Relaxed point defects in Ge3N4 (P31c)

Each is one defect in a periodic cell, named by the atoms that it adds and removes. Nearby atoms may have rearranged, and its site needn't be the most stable one. Unless it was free, the lattice is the bulk crystal's, which may come from another functional.

Sn in place of one Ge atom (Ge35N48Sn, charge +2), loosely relaxed in r2SCAN:
84
Lattice="4.1073 -7.114 5.9397 -8.2146 0 5.9397 -4.1073 -7.114 -5.9397" pbc="T T T"
N -4.088 -7.157 -4.16
N -2.827 -9.428 -2.75
N -6.727 -7.135 -2.7
N -2.895 -4.752 -2.601
N -1.684 -11.93 -1.525
N -0.994 -6.336 -1.362
N -5.942 -4.675 -1.376
N -5.259 -9.91 -1.266
N -9.271 -6.74 -1.338
Ge -3.72 -8.911 -1.236
N -4.097 -7.104 -1.218
Ge -5.843 -6.507 -1.212
N -1.217 -2.781 -1.225
Ge -2.758 -5.853 -1.144
N -1.154 -8.969 -0.484
Sn -0.639 -10.855 -0.213
Ge -8.45 -7.749 -0.022
Ge -0.35 -7.379 0.016
Ge -5.539 -3.503 -0.023
Ge -6.512 -10.187 0.051
N -2.467 -9.16 0.125
Ge -2.472 -3.045 0.103
N -6.732 -7.141 0.256
N -2.859 -4.821 0.34
N -1.174 -11.558 1.613
N -9.358 -7.402 1.569
N -1.181 -7.209 1.632
N -5.393 -4.404 1.587
N -5.858 -9.562 1.679
Ge -10.925 -8.353 1.746
N -1.767 -2.441 1.681
Ge -2.672 -8.246 1.754
Ge -5.845 -7.721 1.756
N -4.122 -7.117 1.801
Ge -3.799 -5.307 1.833
Ge -1.725 -0.61 1.769
Ge 0.354 -12.497 1.892
N -8.385 -4.631 2.246
N -4.101 -11.879 2.511
N -0.015 -4.759 2.63
Ge -4.333 -13.656 2.947
Ge -2.418 -11.191 2.896
Ge -8.504 -6.461 2.877
Ge -6.61 -4.056 2.887
Ge 1.662 -4.093 2.911
Ge -5.514 -10.808 2.993
Ge -0.262 -6.525 3.033
Ge -1.42 -3.634 3.033
Ge -9.749 -3.564 3.133
N -2.747 -9.385 3.174
N 1.42 -7.269 3.22
N -6.791 -7.065 3.181
N -6.948 -2.287 3.228
N -6.966 -11.928 3.289
N -2.845 -4.79 3.308
N -6.03 -4.691 4.53
N -1.16 -6.847 4.608
Ge -6.82 -13.103 4.707
N -5.195 -10.011 4.675
Ge -3.693 -8.886 4.67
N -4.14 -7.11 4.737
Ge 2.359 -6.619 4.671
Ge -5.886 -6.524 4.691
Ge -2.735 -5.907 4.767
Ge -7.858 -1.836 4.761
N -4.077 -2.415 5.541
N -0.022 -9.488 5.579
Ge -5.525 -3.515 5.876
Ge -0.256 -7.701 5.958
N -6.766 -7.232 6.13
N -6.933 -11.916 6.203
N -2.89 -9.467 6.236
N 1.489 -7.152 6.193
N -6.847 -2.281 6.185
Ge -5.361 -10.768 6.339
N -2.778 -4.863 6.261
N -5.373 -4.415 7.476
N -5.917 -9.601 7.616
Ge -5.883 -7.759 7.65
N -1.13 -7.449 7.567
Ge -2.745 -8.31 7.704
N -4.151 -7.131 7.714
Ge -3.801 -5.325 7.718
N -4.102 -7.161 10.706

Sn in place of one Ge atom (Ge35N48Sn, charge +1, atomic moments summing to 0.7 μB), loosely relaxed in r2SCAN:
84
Lattice="4.1073 -7.114 5.9397 -8.2146 0 5.9397 -4.1073 -7.114 -5.9397" pbc="T T T"
N -4.094 -7.161 -4.153
N -2.825 -9.426 -2.747
N -6.743 -7.124 -2.7
N -2.85 -4.778 -2.627
N -1.729 -11.953 -1.522
N -5.933 -4.667 -1.367
N -5.262 -9.906 -1.295
N -9.308 -6.764 -1.341
N -1.022 -6.414 -1.325
N -1.23 -2.764 -1.256
Ge -3.724 -8.901 -1.238
N -4.112 -7.097 -1.218
Ge -5.854 -6.496 -1.209
Ge -2.757 -5.859 -1.151
N -1.155 -9.017 -0.449
Sn -0.666 -10.901 -0.206
Ge -6.518 -10.173 0.024
Ge -8.46 -7.716 -0.004
Ge -0.349 -7.427 0.036
Ge -5.554 -3.493 -0.011
N -2.489 -9.165 0.132
Ge -2.474 -3.034 0.073
N -6.739 -7.114 0.267
N -2.857 -4.813 0.325
N -1.198 -11.579 1.635
N -5.838 -9.549 1.627
N -9.353 -7.386 1.597
N -1.19 -7.22 1.641
N -5.38 -4.382 1.604
N -1.772 -2.437 1.663
Ge -10.921 -8.345 1.75
Ge -2.685 -8.248 1.756
Ge -5.85 -7.713 1.762
N -4.125 -7.107 1.801
Ge -3.794 -5.296 1.821
Ge -1.733 -0.606 1.771
Ge 0.356 -12.495 1.882
N -8.277 -4.686 2.469
N -4.12 -11.857 2.56
N -0.008 -4.762 2.592
Ge -2.428 -11.184 2.914
Ge -8.481 -6.478 2.94
Ge -6.575 -4.064 2.944
Ge 1.661 -4.093 2.91
Ge -4.356 -13.642 2.958
Ge -5.542 -10.759 2.983
Ge -0.252 -6.529 3.022
Ge -1.409 -3.635 3.005
Ge -9.684 -3.599 3.094
N -2.729 -9.374 3.186
N 1.414 -7.306 3.209
N -6.775 -7.117 3.222
N -6.909 -2.28 3.24
N -6.962 -11.934 3.267
N -2.832 -4.785 3.293
N -5.327 -9.831 4.586
N -1.138 -6.81 4.61
N -5.947 -4.699 4.562
Ge -6.847 -13.096 4.702
Ge -3.727 -8.871 4.651
N -4.122 -7.091 4.742
Ge 2.347 -6.647 4.656
Ge -5.872 -6.536 4.719
Ge -2.726 -5.893 4.758
Ge -7.858 -1.844 4.755
N -4.079 -2.382 5.543
N -0.032 -9.482 5.578
Ge -5.505 -3.502 5.892
Ge -0.264 -7.696 5.958
N -7.029 -11.911 6.164
Ge -5.289 -10.829 6.203
N -2.879 -9.432 6.206
N -6.772 -7.214 6.163
N 1.484 -7.154 6.193
N -2.788 -4.846 6.246
N -6.85 -2.283 6.191
N -5.35 -4.384 7.497
N -5.855 -9.661 7.562
Ge -5.877 -7.829 7.645
N -1.14 -7.431 7.563
Ge -2.749 -8.317 7.701
N -4.158 -7.14 7.713
Ge -3.799 -5.335 7.708
N -4.115 -7.174 10.69

Sn in place of one Ge atom (Ge71N96Sn), relaxed in r2SCAN:
168
Lattice="0 14.228 0 12.3219 7.114 0 -4.1073 7.114 -11.8793" pbc="T T T"
N -2.897 9.418 -11.642
N 1.322 11.953 -11.613
N 5.592 14.217 -11.631
N -2.604 14.3 -11.589
N 1.32 16.499 -11.618
N -2.788 19.043 -11.612
N 5.324 19.101 -11.6
N 1.477 21.343 -11.614
N 5.42 23.612 -11.611
N 2.881 9.871 -10.278
N -1.753 11.79 -10.277
N 3.004 13.912 -10.281
N -1.215 16.981 -10.285
N 2.32 18.9 -10.278
N -1.114 21.03 -10.281
N 7.109 21.017 -10.283
N 6.446 26.011 -10.283
N 6.99 16.895 -10.17
Ge 1.4 13.027 -10.115
Ge -1.721 13.629 -10.118
Ge 6.485 13.619 -10.126
N 0.012 14.226 -10.098
N 8.227 14.201 -10.103
Ge 0.348 16.029 -10.12
Ge 8.571 15.999 -10.078
Ge -2.708 20.122 -10.119
Ge 5.482 20.156 -10.118
Ge 2.371 20.733 -10.119
N 4.096 21.356 -10.086
Ge 4.445 23.151 -10.113
N 0.005 9.476 -9.319
N 4.108 16.598 -9.302
N 8.213 23.702 -9.321
Ge -0.248 7.691 -8.921
Ge 1.673 10.157 -8.926
Ge -1.408 10.591 -8.923
Ge 3.864 14.809 -8.923
Ge -2.436 17.262 -8.94
Ge 5.772 17.269 -8.874
Ge 2.683 17.706 -8.926
Ge 7.967 21.917 -8.927
Ge 6.796 24.816 -8.929
N -2.763 9.373 -8.631
N 1.314 11.947 -8.644
N -2.627 14.213 -8.645
N 5.59 14.211 -8.645
N 1.312 16.501 -8.643
N -2.785 19.051 -8.644
N 5.433 19.072 -8.639
N 1.479 21.331 -8.641
N 5.422 23.617 -8.642
N -1.103 7.412 -7.305
N 2.334 9.545 -7.312
N -1.225 11.468 -7.31
N 6.99 11.465 -7.313
N 3 14.534 -7.31
N 6.421 16.647 -7.266
N -1.769 16.654 -7.33
N 2.882 18.585 -7.311
N 7.104 21.646 -7.316
Ge 8.557 12.413 -7.153
Ge -1.732 14.825 -7.155
Ge 1.395 15.418 -7.152
Ge 5.5 22.533 -7.151
Ge 2.375 7.712 -7.148
Ge 0.342 12.419 -7.148
N 0.002 14.222 -7.133
N 8.217 14.217 -7.134
Ge 6.481 14.817 -7.144
Ge 9.616 15.406 -7.137
Ge 4.45 19.533 -7.15
N 4.108 21.336 -7.127
N 0.01 18.963 -6.353
N 4.106 11.848 -6.348
N 8.21 18.948 -6.343
Ge -0.243 6.515 -5.951
Ge 2.685 10.741 -5.96
Ge 5.776 11.17 -5.961
Ge 3.856 13.632 -5.953
Ge -1.415 17.857 -5.989
Ge 1.677 18.282 -5.955
Ge 9.884 18.271 -5.963
Ge 7.961 20.737 -5.968
Ge 6.786 17.846 -5.934
N 1.482 7.109 -5.671
N 5.421 9.38 -5.677
N 1.314 11.947 -5.676
N 9.531 11.94 -5.681
N 5.587 14.21 -5.671
N 1.322 16.491 -5.675
N 9.531 16.483 -5.669
N 5.409 19.047 -5.672
N 9.69 21.325 -5.691
N -1.239 16.959 -4.391
N 10.568 18.874 -4.36
N 7.088 21.01 -4.362
N -1.105 6.78 -4.334
N 2.881 9.856 -4.35
N 6.439 11.776 -4.345
N 2.994 13.906 -4.338
N 6.99 16.966 -4.325
N 2.334 18.894 -4.337
Ge 2.372 6.497 -4.176
N 4.102 7.101 -4.163
Ge 4.444 8.903 -4.187
Ge 1.387 13.024 -4.18
Ge 9.611 13.008 -4.176
Ge 6.48 13.608 -4.175
N -0.011 14.217 -4.164
N 8.218 14.207 -4.161
Ge 0.331 16.023 -4.189
Ge 8.556 16.014 -4.175
Ge 5.489 20.131 -4.187
Ge 10.583 20.703 -4.207
N 8.174 9.448 -3.427
N 0.004 9.473 -3.382
N 4.108 16.589 -3.381
Ge 9.843 10.119 -3.068
Ge -0.246 7.691 -2.984
Ge 7.948 7.663 -3.003
Ge 1.675 10.151 -2.997
Ge 6.775 10.573 -2.998
Ge 3.852 14.807 -2.984
Ge 5.776 17.268 -2.981
Ge 2.685 17.693 -2.99
Ge 10.903 17.693 -2.993
N 1.486 7.11 -2.701
N 5.402 9.379 -2.706
N 1.322 11.94 -2.711
N 9.53 11.917 -2.703
N 5.58 14.217 -2.704
N 1.301 16.497 -2.711
N 9.524 16.501 -2.706
N 5.437 19.061 -2.709
N 9.649 21.23 -2.735
N 10.538 9.419 -1.53
N 2.923 4.327 -1.371
N 7.106 7.42 -1.374
N 2.347 9.551 -1.383
N 6.974 11.463 -1.39
N 2.991 14.554 -1.36
N 11.213 14.561 -1.368
N 6.432 16.666 -1.363
N 11.1 18.573 -1.375
Ge 10.575 7.62 -1.273
Ge 4.469 5.304 -1.215
N 4.116 7.104 -1.193
Ge 2.389 7.722 -1.213
Ge 5.501 8.306 -1.211
Ge 0.355 12.394 -1.21
Ge 8.527 12.432 -1.226
N 0.003 14.19 -1.202
N 8.203 14.238 -1.214
Ge 6.472 14.836 -1.211
Ge 1.37 15.418 -1.215
Ge 9.6 15.427 -1.21
N 0.108 4.845 -0.487
N 4.109 11.857 -0.409
N 8.217 18.963 -0.406
Sn 10.935 10.694 -0.069
Ge 1.708 4.082 -0.02
Ge 7.966 6.52 -0.017
Ge 2.696 10.737 -0.024
Ge 5.779 11.177 -0.021
Ge 3.856 13.64 -0.015
Ge 12.106 13.698 -0.014
Ge 6.795 17.859 -0.014
Ge 9.889 18.286 -0.018
